Relaxed structures from a DFT study of the etch step (*O)2SiF2 + FNO(g) → (*O)SiF3 + *ONO (FNO breaking the Si-O back bond) on amorphous SiO2 with 4.1 F per nm²

They can include metastable forms, forms that only their symmetry keeps from distorting, and reference structures, such as a clean host or a free molecule. Many lattices were held, and may come from another functional. Learned potentials proposed many of the starting structures, and made any amorphous part.

A slab (7 F, 6 H, 1 N, 55 O and 29 Si atoms), relaxed in r2SCAN+rVV10 with the first 34 atoms held:
98
Lattice="12.0481 0 0 -0.1842 12.0409 0 0 0 25" pbc="T T F"
H 6.495 8.504 6
H 1.397 2.37 6.221
H 5.891 4.253 6.189
H 11.44 11.547 6.235
O 0.269 11.591 6.618
O 0.771 2.226 6.933
O 8.161 3.645 7.092
H 10.633 4.226 7.212
Si 6.606 3.958 7.436
Si 6.571 8.685 7.449
Si 0.771 0.764 7.654
O 7.192 10.182 7.744
H 2.94 4.14 7.884
Si 9.444 3.98 8.027
O 5.941 2.668 8.148
O 7.549 7.546 8.092
O 5.076 8.57 8.086
O 2.237 0.405 8.21
O 6.488 5.182 8.481
O 9.145 0.083 8.704
O 11.695 0.874 8.784
O 9.067 5.368 8.81
O 3.884 10.753 8.875
O 9.703 2.679 8.951
Si 7.654 6.183 8.968
Si 7.948 10.878 9.001
Si 3.326 0.06 9.347
Si 10.2 1.178 9.301
Si 4.285 9.267 9.312
O 8.806 9.659 9.647
O 2.968 8.441 9.835
O 6.863 11.426 10.101
O 5.329 9.28 10.562
O 2.308 11.819 10.685
Si 3.014 4.291 9.324
O 3.003 5.888 9.452
O 4.469 1.164 9.661
Si 5.357 2.517 9.658
O 4.383 3.751 9.991
O 1.807 3.569 10.134
O 7.342 6.443 10.53
Si 2.842 7.018 10.561
O 6.542 2.623 10.767
O 10.354 1.104 10.904
Si 9.171 9.486 11.229
O 1.39 6.786 11.255
O 10.644 10.045 11.517
O 11.746 3.291 11.551
O 4.112 7.025 11.58
O 9.049 3.194 11.736
Si 1.317 3.305 11.658
O 9.018 7.972 11.748
Si 7.095 11.507 11.71
Si 10.461 2.384 11.904
Si 4.974 8.378 11.913
Si 7.615 2.458 11.963
Si 7.689 7.068 11.98
Si 2 0.28 12.136
O 7.957 0.881 12.056
O 8.126 10.35 12.108
O 1.961 1.913 12.217
O 0.316 11.808 12.371
O 6.398 7.909 12.496
O 1.751 4.572 12.608
Si 1.195 6.103 12.717
O 5.83 11.391 12.723
Si 11.387 10.623 12.828
O 4.016 9.248 12.882
O 8.064 5.917 13.044
O 11.737 6.05 13.342
O 2.744 11.599 13.253
O 10.719 1.86 13.401
O 7.08 2.852 13.444
O 0.168 9.357 13.404
O 1.925 7.194 13.691
O 10.337 11.294 13.892
Si 3.36 10.266 13.956
Si 1.125 8.463 14.361
Si 5.855 11.459 14.363
Si 10.232 0.757 14.459
F 9.204 4.147 14.503
Si 8.58 5.609 14.531
O 8.7 1.094 14.83
Si 7.34 1.974 14.796
F 7.8 8.126 14.791
O 6.118 0.924 14.902
Si 11.41 6.362 14.916
O 2.266 9.484 14.872
F 7.119 10.682 14.886
O 4.534 10.765 14.94
O 9.821 6.499 15.073
N 9.132 8.987 15.106
O 0.098 7.736 15.403
F 7.411 5.595 15.564
F 11.085 0.898 15.773
F 11.944 5.176 15.799
F 7.276 2.906 16.049
O 9.132 9.308 16.178

A slab (7 F, 6 H, 1 N, 55 O and 29 Si atoms), relaxed in r2SCAN+rVV10 with the first 34 atoms held:
98
Lattice="12.0481 0 0 -0.1842 12.0409 0 0 0 25" pbc="T T F"
H 6.495 8.504 6
H 1.397 2.37 6.221
H 5.891 4.253 6.189
H 11.44 11.547 6.235
O 0.269 11.591 6.618
O 0.771 2.226 6.933
O 8.161 3.645 7.092
H 10.633 4.226 7.212
Si 6.606 3.958 7.436
Si 6.571 8.685 7.449
Si 0.771 0.764 7.654
O 7.192 10.182 7.744
H 2.94 4.14 7.884
Si 9.444 3.98 8.027
O 5.941 2.668 8.148
O 7.549 7.546 8.092
O 5.076 8.57 8.086
O 2.237 0.405 8.21
O 6.488 5.182 8.481
O 9.145 0.083 8.704
O 11.695 0.874 8.784
O 9.067 5.368 8.81
O 3.884 10.753 8.875
O 9.703 2.679 8.951
Si 7.654 6.183 8.968
Si 7.948 10.878 9.001
Si 3.326 0.06 9.347
Si 10.2 1.178 9.301
Si 4.285 9.267 9.312
O 8.806 9.659 9.647
O 2.968 8.441 9.835
O 6.863 11.426 10.101
O 5.329 9.28 10.562
O 2.308 11.819 10.685
Si 3.011 4.29 9.327
O 2.987 5.886 9.46
O 4.47 1.167 9.662
Si 5.362 2.519 9.666
O 4.385 3.754 9.988
O 1.809 3.56 10.138
O 7.319 6.453 10.52
Si 2.839 7.02 10.569
O 6.533 2.627 10.797
O 10.354 1.098 10.903
Si 9.179 9.471 11.223
O 1.391 6.791 11.276
O 10.664 10.004 11.51
O 11.741 3.285 11.553
O 4.117 7.025 11.578
Si 1.311 3.3 11.661
O 9.004 7.964 11.749
Si 7.108 11.502 11.707
O 9.051 3.184 11.753
Si 10.46 2.375 11.909
Si 4.969 8.384 11.91
Si 7.616 2.457 11.992
Si 7.665 7.06 11.975
Si 2.006 0.274 12.14
O 7.957 0.877 12.058
O 8.157 10.359 12.105
O 1.95 1.905 12.222
O 0.33 11.773 12.374
O 6.4 7.95 12.494
O 1.742 4.565 12.613
Si 1.195 6.098 12.735
O 5.851 11.358 12.727
Si 11.414 10.576 12.817
O 3.997 9.251 12.868
O 8.001 5.912 13.039
O 2.757 11.607 13.261
O 10.739 1.818 13.394
O 11.74 6.063 13.373
O 0.184 9.309 13.402
O 7.119 2.814 13.496
O 1.955 7.171 13.707
O 10.363 11.23 13.899
Si 3.365 10.267 13.956
Si 1.156 8.438 14.373
Si 5.89 11.396 14.365
Si 10.277 0.709 14.452
F 9.212 4.465 14.573
Si 8.414 5.901 14.626
O 8.751 1.025 14.843
Si 7.396 1.922 14.831
F 7.715 7.563 14.832
O 6.197 0.841 14.937
Si 11.395 6.376 14.941
O 2.275 9.485 14.876
F 7.122 10.53 14.858
O 4.55 10.738 14.94
O 9.827 6.692 15.13
N 9.19 8.807 15.103
O 0.144 7.725 15.434
F 7.324 5.436 15.677
F 11.154 0.837 15.753
F 11.865 5.174 15.833
F 7.349 2.807 16.114
O 9.123 9.181 16.13

A slab (7 F, 6 H, 1 N, 55 O and 29 Si atoms), relaxed in r2SCAN+rVV10 with the first 34 atoms held:
98
Lattice="12.0481 0 0 -0.1842 12.0409 0 0 0 25" pbc="T T F"
H 6.495 8.504 6
H 1.397 2.37 6.221
H 5.891 4.253 6.189
H 11.44 11.547 6.235
O 0.269 11.591 6.618
O 0.771 2.226 6.933
O 8.161 3.645 7.092
H 10.633 4.226 7.212
Si 6.606 3.958 7.436
Si 6.571 8.685 7.449
Si 0.771 0.764 7.654
O 7.192 10.182 7.744
H 2.94 4.14 7.884
Si 9.444 3.98 8.027
O 5.941 2.668 8.148
O 7.549 7.546 8.092
O 5.076 8.57 8.086
O 2.237 0.405 8.21
O 6.488 5.182 8.481
O 9.145 0.083 8.704
O 11.695 0.874 8.784
O 9.067 5.368 8.81
O 3.884 10.753 8.875
O 9.703 2.679 8.951
Si 7.654 6.183 8.968
Si 7.948 10.878 9.001
Si 3.326 0.06 9.347
Si 10.2 1.178 9.301
Si 4.285 9.267 9.312
O 8.806 9.659 9.647
O 2.968 8.441 9.835
O 6.863 11.426 10.101
O 5.329 9.28 10.562
O 2.308 11.819 10.685
Si 3.015 4.298 9.33
O 3.008 5.893 9.468
O 4.472 1.164 9.663
Si 5.363 2.517 9.669
O 4.386 3.752 9.99
O 1.809 3.588 10.151
O 7.284 6.469 10.51
Si 2.843 7.023 10.58
O 6.522 2.622 10.819
O 10.337 1.086 10.904
Si 9.18 9.455 11.223
O 1.398 6.796 11.282
O 11.729 3.273 11.536
O 10.67 9.97 11.509
O 4.124 7.037 11.59
O 9.045 3.183 11.739
Si 1.298 3.317 11.667
O 8.977 7.941 11.742
Si 7.109 11.485 11.707
Si 10.453 2.366 11.902
Si 4.946 8.413 11.919
Si 7.618 2.445 12.001
Si 7.615 7.087 11.957
Si 1.996 0.288 12.133
O 7.94 0.864 12.082
O 8.169 10.354 12.1
O 1.943 1.919 12.217
O 0.316 11.789 12.337
O 6.386 8.006 12.522
O 1.682 4.58 12.639
O 5.848 11.31 12.714
Si 1.161 6.126 12.751
Si 11.419 10.58 12.802
O 3.953 9.275 12.853
O 7.784 5.911 13.045
O 11.694 6.15 13.34
O 2.733 11.628 13.273
O 10.699 1.842 13.402
O 0.218 9.335 13.385
O 7.199 2.82 13.53
O 1.949 7.182 13.718
O 10.374 11.248 13.871
Si 3.343 10.286 13.961
Si 1.161 8.456 14.383
Si 5.897 11.35 14.353
Si 10.287 0.703 14.458
Si 7.327 5.769 14.581
F 5.936 5.043 14.654
Si 7.399 1.874 14.848
Si 11.178 6.611 14.834
O 9.68 7.184 14.759
O 6.193 0.81 14.887
O 8.766 1.007 14.893
O 2.275 9.5 14.897
F 7.121 10.493 14.855
O 4.546 10.725 14.934
N 9.312 8.786 14.961
F 7.078 7.145 15.302
F 8.384 4.916 15.355
O 0.132 7.769 15.433
F 11.196 0.851 15.731
F 11.265 5.348 15.765
O 9.446 9.113 16.03
F 7.286 2.741 16.142

A slab (7 F, 6 H, 1 N, 55 O and 29 Si atoms), relaxed in r2SCAN+rVV10 with the first 34 atoms held:
98
Lattice="12.0481 0 0 -0.1842 12.0409 0 0 0 25" pbc="T T F"
H 6.495 8.504 6
H 1.397 2.37 6.221
H 5.891 4.253 6.189
H 11.44 11.547 6.235
O 0.269 11.591 6.618
O 0.771 2.226 6.933
O 8.161 3.645 7.092
H 10.633 4.226 7.212
Si 6.606 3.958 7.436
Si 6.571 8.685 7.449
Si 0.771 0.764 7.654
O 7.192 10.182 7.744
H 2.94 4.14 7.884
Si 9.444 3.98 8.027
O 5.941 2.668 8.148
O 7.549 7.546 8.092
O 5.076 8.57 8.086
O 2.237 0.405 8.21
O 6.488 5.182 8.481
O 9.145 0.083 8.704
O 11.695 0.874 8.784
O 9.067 5.368 8.81
O 3.884 10.753 8.875
O 9.703 2.679 8.951
Si 7.654 6.183 8.968
Si 7.948 10.878 9.001
Si 3.326 0.06 9.347
Si 10.2 1.178 9.301
Si 4.285 9.267 9.312
O 8.806 9.659 9.647
O 2.968 8.441 9.835
O 6.863 11.426 10.101
O 5.329 9.28 10.562
O 2.308 11.819 10.685
Si 3.013 4.298 9.33
O 3.013 5.893 9.474
O 4.472 1.163 9.659
Si 5.359 2.515 9.661
O 4.38 3.747 9.992
O 1.8 3.593 10.145
O 7.309 6.454 10.52
Si 2.847 7.027 10.581
O 6.537 2.623 10.781
O 10.346 1.101 10.903
Si 9.185 9.48 11.221
O 1.395 6.799 11.277
O 10.664 10.022 11.49
O 11.732 3.289 11.553
O 4.119 7.039 11.602
Si 1.302 3.315 11.664
O 9.009 7.963 11.737
Si 7.104 11.492 11.71
O 9.043 3.186 11.763
Si 10.457 2.37 11.914
Si 4.961 8.409 11.929
Si 7.61 2.442 11.978
Si 7.657 7.092 11.955
Si 2.002 0.29 12.137
O 7.959 0.869 12.056
O 8.152 10.35 12.101
O 1.959 1.925 12.211
O 0.315 11.816 12.344
O 6.405 7.969 12.511
O 1.711 4.581 12.632
Si 1.163 6.118 12.735
O 5.851 11.353 12.729
O 3.958 9.304 12.821
Si 11.412 10.607 12.796
O 7.973 5.936 13.036
O 11.694 6.104 13.335
O 0.228 9.347 13.327
O 2.735 11.632 13.275
O 10.726 1.835 13.404
O 7.083 2.808 13.472
O 1.917 7.171 13.731
O 10.361 11.254 13.869
Si 3.349 10.282 13.957
Si 1.133 8.478 14.356
Si 5.898 11.368 14.373
Si 10.267 0.708 14.457
Si 8.532 5.678 14.512
F 9.169 4.234 14.577
N 4.689 5.967 14.589
O 8.743 1.06 14.846
Si 7.37 1.912 14.812
O 6.188 0.826 14.935
Si 11.296 6.49 14.881
O 9.699 6.705 14.94
F 4.729 7.502 14.94
O 2.26 9.501 14.876
F 7.131 10.515 14.85
O 4.543 10.733 14.934
O 4.156 5.399 15.401
O 0.057 7.809 15.381
F 7.358 5.763 15.545
F 11.141 0.848 15.755
F 11.698 5.289 15.815
F 7.283 2.872 16.046

A slab (7 F, 6 H, 1 N, 55 O and 29 Si atoms), relaxed in r2SCAN+rVV10 with the first 34 atoms held:
98
Lattice="12.0481 0 0 -0.1842 12.0409 0 0 0 25" pbc="T T F"
H 6.495 8.504 6
H 1.397 2.37 6.221
H 5.891 4.253 6.189
H 11.44 11.547 6.235
O 0.269 11.591 6.618
O 0.771 2.226 6.933
O 8.161 3.645 7.092
H 10.633 4.226 7.212
Si 6.606 3.958 7.436
Si 6.571 8.685 7.449
Si 0.771 0.764 7.654
O 7.192 10.182 7.744
H 2.94 4.14 7.884
Si 9.444 3.98 8.027
O 5.941 2.668 8.148
O 7.549 7.546 8.092
O 5.076 8.57 8.086
O 2.237 0.405 8.21
O 6.488 5.182 8.481
O 9.145 0.083 8.704
O 11.695 0.874 8.784
O 9.067 5.368 8.81
O 3.884 10.753 8.875
O 9.703 2.679 8.951
Si 7.654 6.183 8.968
Si 7.948 10.878 9.001
Si 3.326 0.06 9.347
Si 10.2 1.178 9.301
Si 4.285 9.267 9.312
O 8.806 9.659 9.647
O 2.968 8.441 9.835
O 6.863 11.426 10.101
O 5.329 9.28 10.562
O 2.308 11.819 10.685
Si 3.015 4.299 9.329
O 3.021 5.894 9.47
O 4.472 1.163 9.659
Si 5.36 2.514 9.661
O 4.382 3.746 9.992
O 1.803 3.597 10.147
O 7.31 6.453 10.52
Si 2.851 7.026 10.579
O 6.54 2.622 10.779
O 10.347 1.101 10.903
Si 9.186 9.481 11.221
O 1.397 6.793 11.27
O 10.665 10.029 11.489
O 11.736 3.285 11.552
O 4.121 7.038 11.603
Si 1.306 3.316 11.666
O 9.015 7.962 11.734
Si 7.104 11.493 11.71
O 9.046 3.186 11.759
Si 10.459 2.37 11.913
Si 4.965 8.408 11.93
Si 7.612 2.443 11.976
Si 7.662 7.093 11.953
Si 2.004 0.292 12.137
O 7.959 0.869 12.057
O 8.152 10.349 12.101
O 1.969 1.928 12.213
O 0.314 11.825 12.345
O 6.415 7.978 12.503
O 1.709 4.583 12.635
Si 1.159 6.12 12.73
O 5.85 11.357 12.729
O 3.967 9.299 12.831
Si 11.412 10.615 12.795
O 7.97 5.935 13.032
O 11.688 6.11 13.326
O 0.231 9.358 13.325
O 2.736 11.628 13.274
O 10.724 1.839 13.405
O 7.086 2.813 13.469
O 1.912 7.177 13.723
O 10.359 11.26 13.867
Si 3.351 10.281 13.96
O 4.727 5.213 14.196
Si 1.13 8.482 14.353
Si 5.897 11.375 14.373
Si 10.264 0.712 14.457
Si 8.527 5.677 14.51
F 9.172 4.237 14.568
O 8.739 1.063 14.845
Si 7.368 1.918 14.809
F 4.793 7.346 14.818
O 6.183 0.834 14.93
Si 11.29 6.493 14.873
O 9.694 6.708 14.934
O 2.261 9.499 14.878
F 7.129 10.523 14.851
O 4.544 10.736 14.937
N 4.301 5.867 15.008
O 0.05 7.811 15.374
F 7.353 5.753 15.541
F 11.136 0.851 15.756
F 11.697 5.29 15.801
F 7.278 2.879 16.043

A slab (7 F, 6 H, 1 N, 55 O and 29 Si atoms), relaxed in r2SCAN+rVV10 with the first 34 atoms held:
98
Lattice="12.0481 0 0 -0.1842 12.0409 0 0 0 25" pbc="T T F"
H 6.495 8.504 6
H 1.397 2.37 6.221
H 5.891 4.253 6.189
H 11.44 11.547 6.235
O 0.269 11.591 6.618
O 0.771 2.226 6.933
O 8.161 3.645 7.092
H 10.633 4.226 7.212
Si 6.606 3.958 7.436
Si 6.571 8.685 7.449
Si 0.771 0.764 7.654
O 7.192 10.182 7.744
H 2.94 4.14 7.884
Si 9.444 3.98 8.027
O 5.941 2.668 8.148
O 7.549 7.546 8.092
O 5.076 8.57 8.086
O 2.237 0.405 8.21
O 6.488 5.182 8.481
O 9.145 0.083 8.704
O 11.695 0.874 8.784
O 9.067 5.368 8.81
O 3.884 10.753 8.875
O 9.703 2.679 8.951
Si 7.654 6.183 8.968
Si 7.948 10.878 9.001
Si 3.326 0.06 9.347
Si 10.2 1.178 9.301
Si 4.285 9.267 9.312
O 8.806 9.659 9.647
O 2.968 8.441 9.835
O 6.863 11.426 10.101
O 5.329 9.28 10.562
O 2.308 11.819 10.685
Si 3.012 4.293 9.326
O 3.002 5.889 9.456
O 4.47 1.164 9.661
Si 5.357 2.518 9.658
O 4.381 3.75 9.991
O 1.805 3.573 10.137
O 7.339 6.439 10.531
Si 2.845 7.02 10.566
O 6.543 2.627 10.766
O 10.352 1.1 10.904
Si 9.177 9.484 11.227
O 1.395 6.79 11.264
O 10.654 10.036 11.508
O 11.746 3.285 11.559
O 4.118 7.027 11.581
O 9.054 3.191 11.737
Si 1.317 3.306 11.663
O 9.02 7.968 11.739
Si 7.099 11.504 11.709
Si 10.462 2.375 11.909
Si 4.977 8.382 11.915
Si 7.617 2.46 11.96
Si 7.69 7.071 11.975
Si 2 0.28 12.136
O 7.954 0.882 12.055
O 8.135 10.352 12.104
O 1.965 1.914 12.217
O 0.316 11.809 12.369
O 6.405 7.92 12.498
O 1.747 4.574 12.614
Si 1.195 6.106 12.725
O 5.837 11.382 12.724
Si 11.393 10.614 12.82
O 4.017 9.249 12.884
O 8.05 5.928 13.053
O 11.734 6.064 13.345
O 2.745 11.598 13.252
O 10.716 1.841 13.403
O 7.087 2.858 13.443
O 0.191 9.355 13.384
O 1.931 7.191 13.702
O 10.336 11.271 13.882
Si 3.362 10.268 13.958
Si 1.132 8.466 14.361
Si 5.857 11.462 14.363
Si 10.226 0.73 14.453
F 9.229 4.159 14.491
Si 8.588 5.612 14.528
O 8.695 1.079 14.819
Si 7.343 1.971 14.788
F 7.752 8.149 14.825
O 6.111 0.932 14.891
Si 11.396 6.391 14.915
O 2.272 9.485 14.877
F 7.12 10.692 14.903
O 4.537 10.767 14.941
O 9.806 6.537 15.06
O 0.096 7.756 15.403
F 7.433 5.578 15.578
F 11.068 0.867 15.775
F 11.915 5.204 15.808
F 7.291 2.899 16.045
O 9.228 9.288 16.08
N 8.31 8.665 16.238

A slab (7 F, 6 H, 1 N, 55 O and 29 Si atoms), relaxed in r2SCAN+rVV10 with the first 34 atoms held:
98
Lattice="12.0481 0 0 -0.1842 12.0409 0 0 0 25" pbc="T T F"
H 6.495 8.504 6
H 1.397 2.37 6.221
H 5.891 4.253 6.189
H 11.44 11.547 6.235
O 0.269 11.591 6.618
O 0.771 2.226 6.933
O 8.161 3.645 7.092
H 10.633 4.226 7.212
Si 6.606 3.958 7.436
Si 6.571 8.685 7.449
Si 0.771 0.764 7.654
O 7.192 10.182 7.744
H 2.94 4.14 7.884
Si 9.444 3.98 8.027
O 5.941 2.668 8.148
O 7.549 7.546 8.092
O 5.076 8.57 8.086
O 2.237 0.405 8.21
O 6.488 5.182 8.481
O 9.145 0.083 8.704
O 11.695 0.874 8.784
O 9.067 5.368 8.81
O 3.884 10.753 8.875
O 9.703 2.679 8.951
Si 7.654 6.183 8.968
Si 7.948 10.878 9.001
Si 3.326 0.06 9.347
Si 10.2 1.178 9.301
Si 4.285 9.267 9.312
O 8.806 9.659 9.647
O 2.968 8.441 9.835
O 6.863 11.426 10.101
O 5.329 9.28 10.562
O 2.308 11.819 10.685
Si 3.014 4.296 9.328
O 3.01 5.891 9.464
O 4.471 1.163 9.659
Si 5.36 2.515 9.662
O 4.384 3.749 9.991
O 1.805 3.585 10.144
O 7.31 6.454 10.521
Si 2.85 7.022 10.575
O 6.538 2.618 10.784
O 10.348 1.101 10.903
Si 9.177 9.479 11.224
O 1.404 6.794 11.279
O 11.737 3.287 11.55
O 10.655 10.026 11.502
O 4.128 7.033 11.586
Si 1.308 3.314 11.665
O 9.008 7.962 11.738
Si 7.1 11.498 11.709
O 9.045 3.187 11.754
Si 10.459 2.374 11.909
Si 4.972 8.396 11.921
Si 7.614 2.444 11.979
Si 7.666 7.078 11.961
Si 1.997 0.287 12.134
O 7.963 0.869 12.058
O 8.137 10.344 12.102
O 1.96 1.92 12.214
O 0.31 11.817 12.347
O 6.407 7.95 12.521
O 1.722 4.576 12.628
Si 1.183 6.114 12.741
O 5.838 11.373 12.722
Si 11.407 10.61 12.804
O 3.998 9.26 12.876
O 7.989 5.924 13.036
O 11.714 6.096 13.34
O 0.227 9.357 13.342
O 2.734 11.609 13.259
O 10.722 1.842 13.401
O 7.097 2.811 13.475
O 1.928 7.184 13.725
O 10.359 11.261 13.88
Si 3.352 10.277 13.961
Si 1.133 8.474 14.359
Si 5.885 11.394 14.366
Si 10.269 0.721 14.459
Si 8.533 5.667 14.523
F 9.173 4.221 14.579
Si 7.376 1.925 14.82
F 7.119 10.53 14.83
O 6.187 0.844 14.938
O 8.743 1.056 14.855
Si 11.306 6.474 14.885
O 9.713 6.686 14.934
O 2.267 9.493 14.884
O 4.537 10.753 14.938
O 0.062 7.799 15.385
F 7.353 5.745 15.54
F 11.15 0.863 15.753
F 11.717 5.277 15.819
F 7.3 2.871 16.062
N 9.278 9.459 16.313
F 8.17 8.508 16.804
O 9.21 10.451 16.853

A slab (7 F, 6 H, 1 N, 55 O and 29 Si atoms), relaxed in r2SCAN+rVV10 with the first 34 atoms held:
98
Lattice="12.0481 0 0 -0.1842 12.0409 0 0 0 25" pbc="T T F"
H 6.495 8.504 6
H 1.397 2.37 6.221
H 5.891 4.253 6.189
H 11.44 11.547 6.235
O 0.269 11.591 6.618
O 0.771 2.226 6.933
O 8.161 3.645 7.092
H 10.633 4.226 7.212
Si 6.606 3.958 7.436
Si 6.571 8.685 7.449
Si 0.771 0.764 7.654
O 7.192 10.182 7.744
H 2.94 4.14 7.884
Si 9.444 3.98 8.027
O 5.941 2.668 8.148
O 7.549 7.546 8.092
O 5.076 8.57 8.086
O 2.237 0.405 8.21
O 6.488 5.182 8.481
O 9.145 0.083 8.704
O 11.695 0.874 8.784
O 9.067 5.368 8.81
O 3.884 10.753 8.875
O 9.703 2.679 8.951
Si 7.654 6.183 8.968
Si 7.948 10.878 9.001
Si 3.326 0.06 9.347
Si 10.2 1.178 9.301
Si 4.285 9.267 9.312
O 8.806 9.659 9.647
O 2.968 8.441 9.835
O 6.863 11.426 10.101
O 5.329 9.28 10.562
O 2.308 11.819 10.685
Si 3.015 4.298 9.33
O 3.008 5.893 9.463
O 4.472 1.165 9.661
Si 5.363 2.517 9.668
O 4.387 3.752 9.989
O 1.811 3.589 10.156
O 7.288 6.452 10.516
Si 2.837 7.022 10.576
O 6.526 2.623 10.816
O 10.338 1.078 10.903
Si 9.183 9.457 11.225
O 1.386 6.788 11.267
O 11.726 3.265 11.536
O 10.675 9.957 11.525
O 4.117 7.037 11.588
O 9.053 3.181 11.733
Si 1.293 3.313 11.67
O 8.98 7.939 11.725
Si 7.108 11.488 11.705
Si 10.454 2.354 11.904
Si 4.947 8.409 11.915
Si 7.625 2.447 11.995
Si 7.624 7.088 11.955
Si 1.989 0.28 12.135
O 7.945 0.867 12.082
O 8.163 10.353 12.097
O 1.935 1.913 12.219
O 0.315 11.771 12.351
O 6.384 7.992 12.516
O 1.663 4.581 12.642
Si 1.153 6.131 12.742
O 5.835 11.335 12.698
Si 11.421 10.559 12.825
O 3.966 9.277 12.854
O 7.823 5.935 13.066
O 11.684 6.173 13.347
O 2.735 11.625 13.27
O 10.7 1.822 13.401
O 0.236 9.324 13.41
O 7.212 2.837 13.523
O 1.968 7.18 13.691
O 10.368 11.226 13.887
Si 3.357 10.29 13.96
Si 5.894 11.38 14.337
Si 1.197 8.447 14.391
Si 10.281 0.686 14.461
F 5.938 5.048 14.642
Si 7.316 5.795 14.585
Si 7.405 1.89 14.841
Si 11.199 6.65 14.841
O 9.762 7.402 14.773
F 7.127 10.529 14.814
O 6.188 0.84 14.876
O 8.764 1.012 14.893
O 2.308 9.492 14.904
O 4.553 10.747 14.931
F 7.052 7.173 15.294
F 8.384 4.996 15.4
O 0.224 7.727 15.466
F 11.187 0.839 15.738
F 11.19 5.39 15.782
F 7.301 2.77 16.128
O 8.91 9.087 16.092
N 9.587 8.196 16.226

A slab (7 F, 6 H, 1 N, 55 O and 29 Si atoms), relaxed in r2SCAN+rVV10 with the first 34 atoms held:
98
Lattice="12.0481 0 0 -0.1842 12.0409 0 0 0 25" pbc="T T F"
H 6.495 8.504 6
H 1.397 2.37 6.221
H 5.891 4.253 6.189
H 11.44 11.547 6.235
O 0.269 11.591 6.618
O 0.771 2.226 6.933
O 8.161 3.645 7.092
H 10.633 4.226 7.212
Si 6.606 3.958 7.436
Si 6.571 8.685 7.449
Si 0.771 0.764 7.654
O 7.192 10.182 7.744
H 2.94 4.14 7.884
Si 9.444 3.98 8.027
O 5.941 2.668 8.148
O 7.549 7.546 8.092
O 5.076 8.57 8.086
O 2.237 0.405 8.21
O 6.488 5.182 8.481
O 9.145 0.083 8.704
O 11.695 0.874 8.784
O 9.067 5.368 8.81
O 3.884 10.753 8.875
O 9.703 2.679 8.951
Si 7.654 6.183 8.968
Si 7.948 10.878 9.001
Si 3.326 0.06 9.347
Si 10.2 1.178 9.301
Si 4.285 9.267 9.312
O 8.806 9.659 9.647
O 2.968 8.441 9.835
O 6.863 11.426 10.101
O 5.329 9.28 10.562
O 2.308 11.819 10.685
Si 3.013 4.301 9.331
O 3.001 5.895 9.47
O 4.469 1.166 9.661
Si 5.36 2.518 9.664
O 4.385 3.754 9.989
O 1.812 3.596 10.163
O 7.285 6.47 10.506
Si 2.834 7.026 10.58
O 6.525 2.625 10.804
O 10.339 1.078 10.903
Si 9.177 9.453 11.224
O 1.378 6.8 11.27
O 11.718 3.269 11.521
O 10.671 9.959 11.515
O 4.111 7.038 11.594
O 9.049 3.183 11.736
Si 1.281 3.317 11.67
O 8.985 7.939 11.738
Si 7.11 11.495 11.707
Si 10.449 2.357 11.901
Si 4.964 8.399 11.919
Si 7.619 2.452 11.985
Si 7.639 7.057 11.966
Si 1.994 0.284 12.135
O 7.954 0.873 12.069
O 8.156 10.349 12.098
O 1.931 1.92 12.222
O 0.322 11.771 12.346
O 6.396 7.964 12.521
O 1.623 4.591 12.651
Si 1.124 6.146 12.74
O 5.844 11.366 12.716
Si 11.413 10.57 12.813
O 3.994 9.274 12.867
O 7.933 5.879 13.048
O 11.646 6.217 13.341
O 2.745 11.626 13.265
O 10.71 1.836 13.4
O 0.211 9.329 13.417
O 7.165 2.833 13.502
O 1.939 7.182 13.703
O 10.354 11.245 13.854
Si 3.369 10.292 13.959
N 6.838 5.768 14.198
Si 1.18 8.461 14.394
Si 5.9 11.406 14.357
Si 10.281 0.693 14.451
Si 7.409 1.909 14.825
F 7.144 10.566 14.827
O 6.189 0.863 14.918
O 8.761 1.029 14.865
Si 11.196 6.642 14.854
O 9.726 7.312 14.916
O 2.306 9.495 14.893
O 4.558 10.76 14.937
O 7.303 5.296 15.122
O 0.192 7.741 15.468
F 11.182 0.84 15.73
F 11.197 5.352 15.749
F 7.43 8.049 15.825
F 7.37 2.846 16.079
Si 8.97 8.112 16.09
F 9.437 9.603 16.157
F 9.263 7.446 17.477
